Relaxed structures from a DFT study of a 5-layer stack of WSe2 in AbA BcB CbC BcB AbA stacking; sites lettered from the bottom, anions in capitals

They can include metastable forms, forms that only their symmetry keeps from distorting, and reference structures, such as a clean host or a free molecule. Many lattices were held, and may come from another functional.

A free-standing sheet (10 Se and 5 W atoms), relaxed in r2SCAN+rVV10:
15
Lattice="2.8606 -1.6516 0 2.8606 1.6516 0 0 0 44" pbc="T T F"
Se 0 0 7.121
W 1.907 0 8.788
Se 0 0 10.457
Se 1.907 0 13.737
W 3.814 0 15.404
Se 1.907 0 17.072
Se 3.814 0 20.332
W 1.907 0 22
Se 3.814 0 23.668
Se 1.907 0 26.928
W 3.814 0 28.596
Se 1.907 0 30.263
Se 0 0 33.543
W 1.907 0 35.212
Se 0 0 36.879

A free-standing sheet (10 Se and 5 W atoms), relaxed in rev-vdW-DF2:
15
Lattice="2.857 -1.6495 0 2.857 1.6495 0 0 0 44" pbc="T T F"
Se 0 0 7.198
W 1.905 0 8.884
Se 0 0 10.573
Se 1.905 0 13.757
W 3.809 0 15.445
Se 1.905 0 17.134
Se 3.809 0 20.311
W 1.905 0 22
Se 3.809 0 23.689
Se 1.905 0 26.866
W 3.809 0 28.555
Se 1.905 0 30.243
Se 0 0 33.427
W 1.905 0 35.116
Se 0 0 36.802

A free-standing sheet (10 Se and 5 W atoms), relaxed in optB86b-vdW:
15
Lattice="2.855 -1.6483 0 2.855 1.6483 0 0 0 44" pbc="T T F"
Se 0 0 7.171
W 1.903 0 8.858
Se 0 0 10.547
Se 1.903 0 13.745
W 3.807 0 15.433
Se 1.903 0 17.123
Se 3.807 0 20.311
W 1.903 0 22
Se 3.807 0 23.689
Se 1.903 0 26.877
W 3.807 0 28.567
Se 1.903 0 30.255
Se 0 0 33.453
W 1.903 0 35.142
Se 0 0 36.829

A free-standing sheet (10 Se and 5 W atoms), relaxed in LDA:
15
Lattice="2.8167 -1.6262 0 2.8167 1.6262 0 0 0 44" pbc="T T F"
Se 0 0 7.485
W 1.878 0 9.155
Se 0 0 10.828
Se 1.878 0 13.909
W 3.756 0 15.58
Se 1.878 0 17.254
Se 3.756 0 20.327
W 1.878 0 22
Se 3.756 0 23.673
Se 1.878 0 26.746
W 3.756 0 28.42
Se 1.878 0 30.091
Se 0 0 33.172
W 1.878 0 34.845
Se 0 0 36.515
